Relaxed structures from a DFT study of ZnEt2 adsorbed on bare Ta(110)

They can include metastable forms and reference structures, such as a clean host or a free molecule. Learned potentials proposed many of the starting structures, and made any amorphous part.

A slab (C4H10Ta64Zn), relaxed in r2SCAN+rVV10 with the first 32 atoms held:
79
Lattice="11.4097 0 0 -3.8032 10.7572 0 0 0 31" pbc="T T F"
Ta 0.951 1.345 5
Ta 3.803 1.345 5
Ta 6.656 1.345 5
Ta 9.508 1.345 5
Ta 0 4.034 5
Ta 2.852 4.034 5
Ta 5.705 4.034 5
Ta 8.557 4.034 5
Ta -0.951 6.723 5
Ta 1.902 6.723 5
Ta 4.754 6.723 5
Ta 7.606 6.723 5
Ta -1.902 9.412 5
Ta 0.951 9.412 5
Ta 3.803 9.412 5
Ta 6.656 9.412 5
Ta 0 0 7.329
Ta 2.852 0 7.329
Ta 5.705 0 7.329
Ta 8.557 0 7.329
Ta -0.951 2.689 7.329
Ta 1.902 2.689 7.329
Ta 4.754 2.689 7.329
Ta 7.606 2.689 7.329
Ta -1.902 5.379 7.329
Ta 0.951 5.379 7.329
Ta 3.803 5.379 7.329
Ta 6.656 5.379 7.329
Ta -2.852 8.068 7.329
Ta 0 8.068 7.329
Ta 2.852 8.068 7.329
Ta 5.705 8.068 7.329
Ta 0.952 1.35 9.641
Ta 3.794 1.333 9.627
Ta 9.513 1.34 9.65
Ta -0.001 4.03 9.645
Ta 7.612 6.735 9.632
Ta -1.902 9.416 9.645
Ta 3.806 9.415 9.646
Ta 6.654 9.41 9.638
Ta 6.657 1.35 9.66
Ta 2.857 4.043 9.676
Ta 5.702 4.035 9.656
Ta 8.549 4.03 9.658
Ta -0.943 6.718 9.652
Ta 1.9 6.726 9.661
Ta 4.748 6.72 9.673
Ta 0.959 9.404 9.653
Ta 4.758 2.653 11.85
Ta 2.851 0.01 11.888
Ta -0.933 2.683 11.892
Ta 1.914 2.704 11.865
Ta 7.614 2.682 11.923
Ta 0.917 5.387 11.87
Ta 6.678 5.378 11.862
Ta 9.508 5.374 11.886
Ta 5.717 8.049 11.861
Ta -2.853 8.073 11.889
Ta -0.038 8.092 11.895
Ta 2.834 8.085 11.877
Ta 1.913 10.745 11.889
Ta 4.767 10.746 11.893
Ta 7.606 10.753 11.877
Ta 3.843 5.378 12.238
H 3.279 6.368 13.946
Zn 5.529 4.096 14.092
C 3.818 5.496 14.497
H 2.035 4.276 14.793
H 7.655 1.976 15.016
H 4.533 6.058 15.108
C 2.798 4.792 15.382
H 8.347 3.534 15.454
C 7.599 2.793 15.747
C 6.202 3.392 15.809
H 3.291 4.042 16.005
H 2.291 5.497 16.049
H 5.473 2.641 16.133
H 6.156 4.213 16.533
H 7.914 2.373 16.709

A slab (C4H10Ta64Zn), relaxed in r2SCAN+rVV10 with the first 32 atoms held:
79
Lattice="11.4097 0 0 -3.8032 10.7572 0 0 0 31" pbc="T T F"
Ta 0.951 1.345 5
Ta 3.803 1.345 5
Ta 6.656 1.345 5
Ta 9.508 1.345 5
Ta 0 4.034 5
Ta 2.852 4.034 5
Ta 5.705 4.034 5
Ta 8.557 4.034 5
Ta -0.951 6.723 5
Ta 1.902 6.723 5
Ta 4.754 6.723 5
Ta 7.606 6.723 5
Ta -1.902 9.412 5
Ta 0.951 9.412 5
Ta 3.803 9.412 5
Ta 6.656 9.412 5
Ta 0 0 7.329
Ta 2.852 0 7.329
Ta 5.705 0 7.329
Ta 8.557 0 7.329
Ta -0.951 2.689 7.329
Ta 1.902 2.689 7.329
Ta 4.754 2.689 7.329
Ta 7.606 2.689 7.329
Ta -1.902 5.379 7.329
Ta 0.951 5.379 7.329
Ta 3.803 5.379 7.329
Ta 6.656 5.379 7.329
Ta -2.852 8.068 7.329
Ta 0 8.068 7.329
Ta 2.852 8.068 7.329
Ta 5.705 8.068 7.329
Ta 9.5 1.333 9.635
Ta 5.707 4.037 9.64
Ta 1.9 6.722 9.65
Ta 4.754 6.727 9.629
Ta 7.605 6.722 9.64
Ta -1.907 9.412 9.645
Ta 3.804 9.415 9.644
Ta 6.655 9.408 9.627
Ta 0.95 1.346 9.67
Ta 3.802 1.345 9.663
Ta 6.647 1.346 9.657
Ta 0.004 4.032 9.659
Ta 2.854 4.033 9.682
Ta 8.56 4.03 9.652
Ta -0.948 6.716 9.656
Ta 0.946 9.414 9.652
Ta 3.815 5.418 11.845
Ta 4.777 2.679 11.861
Ta 7.588 2.691 11.897
Ta 10.442 2.657 11.867
Ta 0.925 5.388 11.891
Ta 6.654 5.38 11.89
Ta 9.476 5.397 11.897
Ta -0.002 8.059 11.887
Ta 2.851 8.073 11.889
Ta 5.707 8.068 11.874
Ta 8.548 8.057 11.891
Ta -0.97 10.749 11.889
Ta 1.924 10.731 11.896
Ta 7.608 10.74 11.874
Ta 4.75 10.754 11.899
Ta 1.864 2.643 12.209
H 3.084 3.114 13.869
Zn 0.365 1.488 14.182
C 2.087 2.936 14.428
H 1.509 5.054 14.4
C 1.673 4.23 15.114
H 2.39 2.194 15.177
H 6.056 9.995 15.339
H 8.96 0.747 15.363
H 0.731 4.093 15.651
H 2.425 4.587 15.825
C 9.743 0.181 15.88
C 11.054 0.958 15.936
H 0.422 0.368 16.433
H -0.476 1.874 16.526
H 5.558 10.698 16.878

A slab (C4H10Ta64Zn), relaxed in r2SCAN+rVV10 with the first 32 atoms held:
79
Lattice="11.4097 0 0 -3.8032 10.7572 0 0 0 31" pbc="T T F"
Ta 0.951 1.345 5
Ta 3.803 1.345 5
Ta 6.656 1.345 5
Ta 9.508 1.345 5
Ta 0 4.034 5
Ta 2.852 4.034 5
Ta 5.705 4.034 5
Ta 8.557 4.034 5
Ta -0.951 6.723 5
Ta 1.902 6.723 5
Ta 4.754 6.723 5
Ta 7.606 6.723 5
Ta -1.902 9.412 5
Ta 0.951 9.412 5
Ta 3.803 9.412 5
Ta 6.656 9.412 5
Ta 0 0 7.329
Ta 2.852 0 7.329
Ta 5.705 0 7.329
Ta 8.557 0 7.329
Ta -0.951 2.689 7.329
Ta 1.902 2.689 7.329
Ta 4.754 2.689 7.329
Ta 7.606 2.689 7.329
Ta -1.902 5.379 7.329
Ta 0.951 5.379 7.329
Ta 3.803 5.379 7.329
Ta 6.656 5.379 7.329
Ta -2.852 8.068 7.329
Ta 0 8.068 7.329
Ta 2.852 8.068 7.329
Ta 5.705 8.068 7.329
Ta 0.951 1.341 9.644
Ta 3.805 1.347 9.637
Ta 6.653 1.342 9.646
Ta 2.847 4.023 9.634
Ta -0.949 6.728 9.645
Ta -1.903 9.407 9.642
Ta 0.946 9.417 9.649
Ta 6.665 9.424 9.626
Ta 9.501 1.353 9.652
Ta -0.007 4.039 9.652
Ta 5.711 4.037 9.673
Ta 8.559 4.031 9.662
Ta 1.911 6.728 9.659
Ta 4.757 6.722 9.657
Ta 7.603 6.715 9.675
Ta 3.802 9.407 9.659
Ta 5.703 8.105 11.849
Ta 2.854 0.005 11.877
Ta 5.692 0.011 11.893
Ta 8.546 0.013 11.888
Ta -0.913 2.666 11.895
Ta 1.901 2.685 11.889
Ta 4.738 2.707 11.858
Ta 7.626 2.67 11.877
Ta -1.867 5.371 11.871
Ta 0.953 5.384 11.886
Ta 3.784 5.382 11.867
Ta -0.017 8.074 11.892
Ta 2.846 8.077 11.923
Ta 8.546 8.053 11.867
Ta 7.608 10.746 11.888
Ta 6.619 5.375 12.235
H 7.124 4.328 13.928
Zn 4.963 6.671 14.097
C 6.629 5.218 14.492
H 8.462 6.364 14.783
H 2.956 8.909 15.018
H 5.897 4.68 15.103
C 7.686 5.869 15.374
H 2.188 7.39 15.467
C 4.34 7.426 15.811
C 2.973 8.094 15.753
H 8.173 5.136 16.025
H 7.229 6.629 16.012
H 5.108 8.142 16.123
H 4.349 6.61 16.543
H 2.684 8.533 16.714

A slab (C4H10Ta64Zn), relaxed in r2SCAN+rVV10 with the first 32 atoms held:
79
Lattice="11.4097 0 0 -3.8032 10.7572 0 0 0 31" pbc="T T F"
Ta 0.951 1.345 5
Ta 3.803 1.345 5
Ta 6.656 1.345 5
Ta 9.508 1.345 5
Ta 0 4.034 5
Ta 2.852 4.034 5
Ta 5.705 4.034 5
Ta 8.557 4.034 5
Ta -0.951 6.723 5
Ta 1.902 6.723 5
Ta 4.754 6.723 5
Ta 7.606 6.723 5
Ta -1.902 9.412 5
Ta 0.951 9.412 5
Ta 3.803 9.412 5
Ta 6.656 9.412 5
Ta 0 0 7.329
Ta 2.852 0 7.329
Ta 5.705 0 7.329
Ta 8.557 0 7.329
Ta -0.951 2.689 7.329
Ta 1.902 2.689 7.329
Ta 4.754 2.689 7.329
Ta 7.606 2.689 7.329
Ta -1.902 5.379 7.329
Ta 0.951 5.379 7.329
Ta 3.803 5.379 7.329
Ta 6.656 5.379 7.329
Ta -2.852 8.068 7.329
Ta 0 8.068 7.329
Ta 2.852 8.068 7.329
Ta 5.705 8.068 7.329
Ta 0.951 1.345 9.648
Ta 3.82 1.332 9.648
Ta 6.655 1.345 9.647
Ta 9.491 1.358 9.648
Ta -0.019 4.044 9.647
Ta 2.829 4.003 9.604
Ta -0.951 6.723 9.647
Ta 4.754 6.723 9.649
Ta -1.883 9.403 9.647
Ta 6.679 9.444 9.604
Ta 5.708 4.049 9.678
Ta 8.55 4.039 9.658
Ta 1.915 6.733 9.684
Ta 7.593 6.714 9.683
Ta 0.958 9.407 9.659
Ta 3.8 9.397 9.678
Ta 3.729 5.277 11.779
Ta 5.779 8.169 11.779
Ta 0.011 0.014 11.901
Ta 2.841 0.008 11.885
Ta 8.531 0.01 11.879
Ta -0.939 2.681 11.885
Ta 1.891 2.676 11.901
Ta 4.78 2.679 11.879
Ta 7.605 2.699 11.893
Ta 0.932 5.391 11.882
Ta 9.493 5.379 11.891
Ta -2.834 8.055 11.882
Ta 0.015 8.068 11.891
Ta 1.903 10.748 11.893
Ta 6.581 5.43 12.204
Ta 2.927 8.017 12.205
Zn 4.755 6.724 13.842
H 7.215 5.25 14.218
H 2.286 8.181 14.22
C 6.289 5.667 14.715
C 3.218 7.776 14.714
H 5.306 3.753 15.046
H 4.177 9.703 15.039
H 6.728 6.484 15.297
H 2.788 6.956 15.299
C 5.716 4.582 15.626
C 3.782 8.869 15.621
H 4.597 8.487 16.241
H 6.483 4.179 16.295
H 4.91 4.976 16.25
H 3.013 9.261 16.296

A slab (C4H10Ta64Zn), relaxed in r2SCAN+rVV10 with the first 32 atoms held:
79
Lattice="11.4097 0 0 -3.8032 10.7572 0 0 0 31" pbc="T T F"
Ta 0.951 1.345 5
Ta 3.803 1.345 5
Ta 6.656 1.345 5
Ta 9.508 1.345 5
Ta 0 4.034 5
Ta 2.852 4.034 5
Ta 5.705 4.034 5
Ta 8.557 4.034 5
Ta -0.951 6.723 5
Ta 1.902 6.723 5
Ta 4.754 6.723 5
Ta 7.606 6.723 5
Ta -1.902 9.412 5
Ta 0.951 9.412 5
Ta 3.803 9.412 5
Ta 6.656 9.412 5
Ta 0 0 7.329
Ta 2.852 0 7.329
Ta 5.705 0 7.329
Ta 8.557 0 7.329
Ta -0.951 2.689 7.329
Ta 1.902 2.689 7.329
Ta 4.754 2.689 7.329
Ta 7.606 2.689 7.329
Ta -1.902 5.379 7.329
Ta 0.951 5.379 7.329
Ta 3.803 5.379 7.329
Ta 6.656 5.379 7.329
Ta -2.852 8.068 7.329
Ta 0 8.068 7.329
Ta 2.852 8.068 7.329
Ta 5.705 8.068 7.329
Ta 3.808 1.347 9.638
Ta 6.649 1.347 9.628
Ta 9.502 1.345 9.648
Ta 2.853 4.035 9.649
Ta 1.903 6.725 9.648
Ta 4.742 6.723 9.645
Ta -1.892 9.403 9.636
Ta 0.948 9.416 9.641
Ta 3.792 9.423 9.645
Ta 6.663 9.424 9.637
Ta 0.957 1.338 9.65
Ta 0.001 4.034 9.658
Ta 5.709 4.043 9.659
Ta 8.563 4.035 9.671
Ta -0.954 6.713 9.666
Ta 7.6 6.72 9.662
Ta 5.718 0.024 11.876
Ta 8.539 0.032 11.9
Ta -0.871 2.61 11.86
Ta 1.945 2.673 11.898
Ta 4.738 2.711 11.873
Ta 7.643 2.696 11.911
Ta 0.979 5.373 11.886
Ta 3.794 5.395 11.914
Ta 0 8.05 11.873
Ta 2.809 8.096 11.899
Ta 5.672 8.11 11.855
Ta 8.531 8.052 11.883
Ta -3.788 10.711 11.919
Ta -0.946 10.746 11.875
Ta 9.497 5.324 12.037
Ta 6.625 5.458 11.987
C 8.023 4.343 13.645
H 7.819 3.271 13.949
H 7.085 4.866 14.006
H -1.428 5.447 14.056
Zn 6.961 7.467 14.172
C 9.168 4.803 14.543
H 9.72 3.959 14.958
H 8.825 5.461 15.343
C 6.964 7.344 16.134
H 5.2 6.069 16.299
H 6.71 5.18 16.381
H 7.993 7.384 16.509
H 6.481 8.262 16.484
C 6.226 6.118 16.672
H 6.174 6.118 17.766

A slab (C4H10Ta64Zn), relaxed in r2SCAN+rVV10 with the first 32 atoms held:
79
Lattice="11.4097 0 0 -3.8032 10.7572 0 0 0 31" pbc="T T F"
Ta 0.951 1.345 5
Ta 3.803 1.345 5
Ta 6.656 1.345 5
Ta 9.508 1.345 5
Ta 0 4.034 5
Ta 2.852 4.034 5
Ta 5.705 4.034 5
Ta 8.557 4.034 5
Ta -0.951 6.723 5
Ta 1.902 6.723 5
Ta 4.754 6.723 5
Ta 7.606 6.723 5
Ta -1.902 9.412 5
Ta 0.951 9.412 5
Ta 3.803 9.412 5
Ta 6.656 9.412 5
Ta 0 0 7.329
Ta 2.852 0 7.329
Ta 5.705 0 7.329
Ta 8.557 0 7.329
Ta -0.951 2.689 7.329
Ta 1.902 2.689 7.329
Ta 4.754 2.689 7.329
Ta 7.606 2.689 7.329
Ta -1.902 5.379 7.329
Ta 0.951 5.379 7.329
Ta 3.803 5.379 7.329
Ta 6.656 5.379 7.329
Ta -2.852 8.068 7.329
Ta 0 8.068 7.329
Ta 2.852 8.068 7.329
Ta 5.705 8.068 7.329
Ta 0.949 1.347 9.635
Ta 3.808 1.343 9.646
Ta 6.655 1.345 9.648
Ta 0.003 4.019 9.629
Ta 5.711 4.023 9.646
Ta 4.755 6.722 9.648
Ta -1.903 9.422 9.639
Ta 0.955 9.408 9.65
Ta 3.807 9.42 9.629
Ta 6.649 9.415 9.639
Ta 9.509 1.343 9.654
Ta 2.859 4.033 9.653
Ta 8.564 4.032 9.66
Ta -0.939 6.714 9.661
Ta 1.909 6.719 9.688
Ta 7.616 6.717 9.651
Ta 2.839 0.019 11.891
Ta -0.929 2.694 11.891
Ta 1.921 2.686 11.869
Ta 4.805 2.666 11.888
Ta 7.643 2.652 11.9
Ta 0.958 5.341 11.934
Ta 6.711 5.342 11.902
Ta -1.883 5.391 11.917
Ta 5.724 8.034 11.87
Ta -0.061 8.119 11.88
Ta 2.881 8.077 11.937
Ta 8.537 8.065 11.898
Ta 1.895 10.742 11.893
Ta 4.738 10.74 11.895
Ta 7.605 10.755 11.886
Ta 3.814 5.375 12.012
C 2.444 6.338 13.631
H 1.4 6.028 13.936
H 2.41 7.426 13.943
H 4.259 5.021 14.035
Zn 7.185 7.013 14.13
C 3.432 5.623 14.555
H 2.941 4.872 15.172
H 3.998 6.321 15.172
H 5.098 8.353 15.962
C 6.874 7.073 16.066
H 6.592 9.232 16.207
H 6.361 6.152 16.361
C 6.068 8.309 16.468
H 7.847 7.061 16.567
H 5.873 8.34 17.546

A slab (C4H10Ta64Zn), relaxed in r2SCAN+rVV10 with the first 32 atoms held:
79
Lattice="11.4097 0 0 -3.8032 10.7572 0 0 0 31" pbc="T T F"
Ta 0.951 1.345 5
Ta 3.803 1.345 5
Ta 6.656 1.345 5
Ta 9.508 1.345 5
Ta 0 4.034 5
Ta 2.852 4.034 5
Ta 5.705 4.034 5
Ta 8.557 4.034 5
Ta -0.951 6.723 5
Ta 1.902 6.723 5
Ta 4.754 6.723 5
Ta 7.606 6.723 5
Ta -1.902 9.412 5
Ta 0.951 9.412 5
Ta 3.803 9.412 5
Ta 6.656 9.412 5
Ta 0 0 7.329
Ta 2.852 0 7.329
Ta 5.705 0 7.329
Ta 8.557 0 7.329
Ta -0.951 2.689 7.329
Ta 1.902 2.689 7.329
Ta 4.754 2.689 7.329
Ta 7.606 2.689 7.329
Ta -1.902 5.379 7.329
Ta 0.951 5.379 7.329
Ta 3.803 5.379 7.329
Ta 6.656 5.379 7.329
Ta -2.852 8.068 7.329
Ta 0 8.068 7.329
Ta 2.852 8.068 7.329
Ta 5.705 8.068 7.329
Ta 6.649 1.343 9.646
Ta 9.507 1.341 9.635
Ta 0.943 1.351 9.648
Ta 3.803 1.355 9.641
Ta 0.003 4.037 9.635
Ta 2.844 4.028 9.629
Ta 5.704 4.035 9.649
Ta 8.564 4.029 9.647
Ta -0.951 6.73 9.646
Ta 7.605 6.724 9.649
Ta -1.912 9.409 9.641
Ta 6.659 9.423 9.629
Ta 1.908 6.722 9.657
Ta 4.759 6.72 9.681
Ta 0.945 9.417 9.668
Ta 3.807 9.407 9.657
Ta 2.816 0.027 11.867
Ta 5.644 0.009 11.918
Ta 8.548 -0.001 11.869
Ta -0.947 2.687 11.872
Ta 1.896 2.723 11.897
Ta 4.764 2.697 11.905
Ta 7.607 2.658 11.886
Ta 6.742 5.317 11.874
Ta -1.872 5.389 11.886
Ta 0.949 5.388 11.869
Ta 3.785 5.353 11.929
Ta -0.028 8.123 11.918
Ta 5.723 8.094 11.929
Ta 8.553 8.056 11.905
Ta 7.573 10.751 11.897
Ta 2.885 8.045 12.001
C 4.27 7.066 13.623
H 4.328 5.973 13.914
H 5.32 7.376 13.914
H 2.468 8.341 14.088
Zn 0.303 9.873 14.149
C 3.302 7.75 14.587
H 2.762 7.034 15.207
H 3.797 8.498 15.207
C 0.494 9.723 16.095
H 0.498 8.659 16.356
H 1.476 10.123 16.372
H 3.173 0.771 16.589
H -1.609 10.069 16.567
C -0.624 10.462 16.83
H -0.522 10.377 17.918

A slab (C4H10Ta64Zn), relaxed in rev-vdW-DF2 with the first 32 atoms held:
79
Lattice="11.4314 0 0 -3.8105 10.7776 0 0 0 31.0589" pbc="T T F"
Ta 0.953 1.348 5.009
Ta 3.81 1.348 5.009
Ta 6.669 1.348 5.009
Ta 9.526 1.348 5.009
Ta 0 4.042 5.009
Ta 2.857 4.042 5.009
Ta 5.716 4.042 5.009
Ta 8.573 4.042 5.009
Ta -0.953 6.736 5.009
Ta 1.906 6.736 5.009
Ta 4.763 6.736 5.009
Ta 7.621 6.736 5.009
Ta -1.906 9.43 5.009
Ta 0.953 9.43 5.009
Ta 3.81 9.43 5.009
Ta 6.669 9.43 5.009
Ta 0 0 7.343
Ta 2.857 0 7.343
Ta 5.716 0 7.343
Ta 8.573 0 7.343
Ta -0.953 2.694 7.343
Ta 1.906 2.694 7.343
Ta 4.763 2.694 7.343
Ta 7.621 2.694 7.343
Ta -1.906 5.389 7.343
Ta 0.953 5.389 7.343
Ta 3.81 5.389 7.343
Ta 6.669 5.389 7.343
Ta -2.857 8.083 7.343
Ta 0 8.083 7.343
Ta 2.857 8.083 7.343
Ta 5.716 8.083 7.343
Ta 4.762 6.738 9.649
Ta 6.668 9.427 9.646
Ta 3.807 1.348 9.684
Ta 6.659 1.349 9.677
Ta 9.519 1.339 9.655
Ta 0.953 1.352 9.684
Ta 0.006 4.037 9.677
Ta 2.857 4.036 9.695
Ta 5.719 4.043 9.657
Ta 8.578 4.038 9.671
Ta -0.948 6.728 9.675
Ta 1.904 6.734 9.666
Ta 7.621 6.735 9.661
Ta -1.907 9.433 9.665
Ta 0.947 9.434 9.672
Ta 3.81 9.433 9.663
Ta 4.788 2.69 11.88
Ta 7.607 2.696 11.913
Ta 10.465 2.669 11.892
Ta 0.937 5.391 11.901
Ta 3.812 5.416 11.862
Ta 6.666 5.391 11.907
Ta 9.499 5.405 11.914
Ta -0.003 8.076 11.905
Ta 2.859 8.085 11.906
Ta 5.72 8.087 11.891
Ta 8.568 8.074 11.908
Ta -3.807 10.771 11.89
Ta -0.968 10.769 11.912
Ta 1.923 10.755 11.914
Ta 4.759 10.771 11.913
Ta 1.868 2.654 12.237
H 3.119 3.096 13.9
Zn 0.328 1.499 14.226
C 2.129 2.9 14.476
H 1.552 5.021 14.536
H 2.442 2.117 15.19
C 1.738 4.172 15.223
H 5.571 10.452 15.232
H 8.902 1.341 15.588
H 0.807 4.018 15.792
C 9.547 0.514 15.929
H 2.519 4.499 15.931
C 11.018 0.923 15.976
H 0.218 0.085 16.317
H -0.257 1.752 16.687
H 9.174 0.194 16.917

A slab (C4H10Ta64Zn), relaxed in vdW-DF2 with the first 32 atoms held:
79
Lattice="11.7143 0 0 -3.9048 11.0444 0 0 0 31.8277" pbc="T T F"
Ta 0.976 1.381 5.133
Ta 3.905 1.381 5.133
Ta 6.834 1.381 5.133
Ta 9.762 1.381 5.133
Ta 0 4.142 5.133
Ta 2.928 4.142 5.133
Ta 5.857 4.142 5.133
Ta 8.786 4.142 5.133
Ta -0.976 6.902 5.133
Ta 1.953 6.902 5.133
Ta 4.881 6.902 5.133
Ta 7.809 6.902 5.133
Ta -1.953 9.663 5.133
Ta 0.976 9.663 5.133
Ta 3.905 9.663 5.133
Ta 6.834 9.663 5.133
Ta 0 0 7.525
Ta 2.928 0 7.525
Ta 5.857 0 7.525
Ta 8.786 0 7.525
Ta -0.976 2.761 7.525
Ta 1.953 2.761 7.525
Ta 4.881 2.761 7.525
Ta 7.809 2.761 7.525
Ta -1.953 5.523 7.525
Ta 0.976 5.523 7.525
Ta 3.905 5.523 7.525
Ta 6.834 5.523 7.525
Ta -2.928 8.283 7.525
Ta 0 8.283 7.525
Ta 2.928 8.283 7.525
Ta 5.857 8.283 7.525
Ta 0.978 1.381 9.918
Ta 3.904 1.38 9.911
Ta 6.824 1.387 9.917
Ta 9.756 1.378 9.906
Ta 0.001 4.142 9.898
Ta 2.921 4.138 9.937
Ta 5.853 4.148 9.902
Ta 8.784 4.138 9.917
Ta -0.97 6.893 9.908
Ta 1.955 6.901 9.899
Ta 4.88 6.906 9.892
Ta 7.809 6.905 9.908
Ta -1.954 9.66 9.896
Ta 0.973 9.664 9.911
Ta 3.903 9.662 9.894
Ta 6.837 9.669 9.899
Ta -0.007 0.035 12.183
Ta 8.789 0.006 12.217
Ta 10.711 2.749 12.202
Ta 4.864 2.751 12.169
Ta 7.78 2.766 12.204
Ta 0.962 5.488 12.167
Ta 3.903 5.535 12.158
Ta 6.824 5.537 12.199
Ta 9.733 5.548 12.196
Ta -2.92 8.29 12.2
Ta 0.006 8.264 12.189
Ta 2.94 8.291 12.193
Ta 5.853 8.289 12.193
Ta -0.971 11.023 12.166
Ta 1.979 11.023 12.204
Ta 1.912 2.728 12.587
Zn 10.26 1.038 14.559
C 2.12 2.937 14.82
H 3.187 3.076 15.047
H 1.888 1.91 15.149
H 1.517 4.981 15.375
H 0.217 3.799 15.526
C 1.293 3.946 15.658
C 10.336 0.944 16.58
H 1.51 3.848 16.727
H 7.12 9.908 16.728
H 5.37 10.081 16.83
H -0.434 1.408 16.88
H 9.525 1.572 16.961
C 6.319 10.545 17.114
H 6.38 10.518 18.208

A slab (C4H10Ta64Zn), relaxed in rev-vdW-DF2 with the first 32 atoms held:
79
Lattice="11.4314 0 0 -3.8105 10.7776 0 0 0 31.0589" pbc="T T F"
Ta 0.953 1.348 5.009
Ta 3.81 1.348 5.009
Ta 6.669 1.348 5.009
Ta 9.526 1.348 5.009
Ta 0 4.042 5.009
Ta 2.857 4.042 5.009
Ta 5.716 4.042 5.009
Ta 8.573 4.042 5.009
Ta -0.953 6.736 5.009
Ta 1.906 6.736 5.009
Ta 4.763 6.736 5.009
Ta 7.621 6.736 5.009
Ta -1.906 9.43 5.009
Ta 0.953 9.43 5.009
Ta 3.81 9.43 5.009
Ta 6.669 9.43 5.009
Ta 0 0 7.343
Ta 2.857 0 7.343
Ta 5.716 0 7.343
Ta 8.573 0 7.343
Ta -0.953 2.694 7.343
Ta 1.906 2.694 7.343
Ta 4.763 2.694 7.343
Ta 7.621 2.694 7.343
Ta -1.906 5.389 7.343
Ta 0.953 5.389 7.343
Ta 3.81 5.389 7.343
Ta 6.669 5.389 7.343
Ta -2.857 8.083 7.343
Ta 0 8.083 7.343
Ta 2.857 8.083 7.343
Ta 5.716 8.083 7.343
Ta 0.001 4.032 9.648
Ta 3.811 9.436 9.648
Ta 3.815 1.347 9.664
Ta 6.667 1.348 9.666
Ta 9.525 1.347 9.672
Ta 0.949 1.352 9.654
Ta 2.862 4.045 9.671
Ta 5.719 4.034 9.665
Ta 8.578 4.042 9.676
Ta -0.943 6.727 9.68
Ta 1.911 6.732 9.707
Ta 4.761 6.735 9.669
Ta 7.628 6.73 9.672
Ta -1.906 9.439 9.658
Ta 0.958 9.426 9.669
Ta 6.659 9.432 9.659
Ta 2.843 0.019 11.907
Ta 11.426 0.003 11.899
Ta -0.933 2.703 11.907
Ta 1.922 2.696 11.886
Ta 4.811 2.673 11.903
Ta 7.651 2.665 11.916
Ta -1.893 5.401 11.933
Ta 6.716 5.357 11.921
Ta -0.062 8.136 11.895
Ta 5.729 8.053 11.896
Ta 8.551 8.082 11.918
Ta 1.899 10.764 11.909
Ta 4.746 10.759 11.91
Ta 0.953 5.363 11.956
Ta 3.81 5.389 12.013
Ta 2.878 8.092 11.96
C 2.461 6.335 13.674
H 1.412 6.026 13.983
H 2.437 7.428 13.991
H 4.288 5.017 14.055
Zn 7.234 7.012 14.177
C 3.455 5.606 14.589
H 2.96 4.837 15.198
H 4.017 6.301 15.228
C 6.96 7.091 16.137
H 5.128 8.307 16.083
H 6.608 9.25 16.276
H 6.484 6.144 16.444
H 7.957 7.113 16.607
C 6.123 8.302 16.558
H 5.961 8.33 17.649

A slab (C4H10Ta64Zn), relaxed in vdW-DF2 with the first 32 atoms held:
79
Lattice="11.7143 0 0 -3.9048 11.0444 0 0 0 31.8277" pbc="T T F"
Ta 0.976 1.381 5.133
Ta 3.905 1.381 5.133
Ta 6.834 1.381 5.133
Ta 9.762 1.381 5.133
Ta 0 4.142 5.133
Ta 2.928 4.142 5.133
Ta 5.857 4.142 5.133
Ta 8.786 4.142 5.133
Ta -0.976 6.902 5.133
Ta 1.953 6.902 5.133
Ta 4.881 6.902 5.133
Ta 7.809 6.902 5.133
Ta -1.953 9.663 5.133
Ta 0.976 9.663 5.133
Ta 3.905 9.663 5.133
Ta 6.834 9.663 5.133
Ta 0 0 7.525
Ta 2.928 0 7.525
Ta 5.857 0 7.525
Ta 8.786 0 7.525
Ta -0.976 2.761 7.525
Ta 1.953 2.761 7.525
Ta 4.881 2.761 7.525
Ta 7.809 2.761 7.525
Ta -1.953 5.523 7.525
Ta 0.976 5.523 7.525
Ta 3.905 5.523 7.525
Ta 6.834 5.523 7.525
Ta -2.928 8.283 7.525
Ta 0 8.283 7.525
Ta 2.928 8.283 7.525
Ta 5.857 8.283 7.525
Ta 0.974 1.384 9.892
Ta 3.908 1.38 9.904
Ta 6.832 1.38 9.904
Ta 9.76 1.38 9.911
Ta 0.004 4.133 9.889
Ta 2.936 4.146 9.908
Ta 5.863 4.134 9.896
Ta 8.792 4.141 9.912
Ta -0.968 6.894 9.915
Ta 4.878 6.899 9.908
Ta 7.816 6.897 9.914
Ta -1.956 9.67 9.899
Ta 0.98 9.661 9.904
Ta 3.904 9.667 9.888
Ta 6.825 9.665 9.897
Ta 1.958 6.9 9.953
Ta 2.912 0.017 12.195
Ta 11.711 0.002 12.187
Ta 7.836 2.737 12.199
Ta -0.956 2.771 12.192
Ta 1.972 2.757 12.175
Ta 4.928 2.755 12.181
Ta -1.925 5.526 12.212
Ta 6.872 5.493 12.205
Ta -0.07 8.337 12.167
Ta 5.875 8.254 12.186
Ta 8.757 8.277 12.222
Ta 1.945 11.027 12.194
Ta 4.859 11.022 12.195
Ta 0.978 5.488 12.25
Ta 3.894 5.529 12.274
Ta 2.957 8.304 12.253
C 2.543 6.463 14.087
H 1.494 6.186 14.353
H 2.532 7.55 14.351
H 4.344 5.233 14.641
Zn 7.34 7.217 14.556
C 3.479 5.749 15.109
H 2.939 4.976 15.658
H 3.917 6.46 15.813
C 7.101 7.212 16.569
H 5.228 8.363 16.624
H 6.66 6.245 16.834
H 6.67 9.349 16.826
H 8.099 7.247 17.017
C 6.227 8.38 17.071
H 6.096 8.348 18.159
